Relaxed structures: R-3m GaGeTe(0001) on R-3m Ge4As2Te7(0001)

1 cell of GaGeTe(0001) on 1 of Ge4As2Te7(0001), with [2-1-10] along [1-210]; the film is strained by +2.2% and +2.2% in the plane and −1.2% along its normal. The learned potential PET-MAD placed the film on the substrate, for up to three pairs of terminations. DFT then relaxed up to 6 Å on each side of the interface, with the rest of the substrate held and the rest of the film rigid, and the same atoms of each slab alone.

The interface (2 As, 4 Ga, 8 Ge and 11 Te atoms), relaxed in r2SCAN+rVV10:
25
Lattice="4.1423 0 0 -2.0711 3.5873 0 0 0 57.6" pbc="T T F"
Te 0.001 0.001 7.032
As 0.001 2.392 8.569
Te 2.075 1.198 10.404
Ge 0 0 12.069
Te 0 2.392 13.864
Ge 2.071 1.196 15.577
Te 0 0 17.338
Ge 0 2.392 19.098
Te 2.071 1.196 20.811
Ge 0 0 22.607
Te 0.014 2.385 24.294
As 2.054 1.206 26.135
Te -2.059 3.583 27.655
Te 2.069 1.213 30.919
Ga -0.003 2.409 32.134
Ge -0.007 2.411 34.563
Ge -0.009 0.021 35.325
Ga -0.007 0.02 37.755
Te 2.064 1.216 38.976
Te -0.012 0.022 42.51
Ga 2.06 1.218 43.731
Ge 2.062 1.217 46.16
Ge -0.009 2.413 46.935
Ga -0.008 2.419 49.363
Te -0.007 0.028 50.574

The strained slab of R-3m GaGeTe(0001) alone (4 Ga, 4 Ge and 4 Te atoms), relaxed in r2SCAN+rVV10:
12
Lattice="4.1423 0 0 -2.0711 3.5873 0 0 0 33.6" pbc="T T F"
Te 2.066 1.218 6.968
Ga -0.005 2.414 8.18
Ge -0.01 2.414 10.608
Ge -0.011 0.023 11.382
Ga -0.009 0.022 13.812
Te 2.062 1.217 15.034
Te -0.013 0.023 18.567
Ga 2.058 1.219 19.788
Ge 2.06 1.218 22.218
Ge -0.01 2.415 22.992
Ga -0.01 2.42 25.42
Te -0.009 0.03 26.631
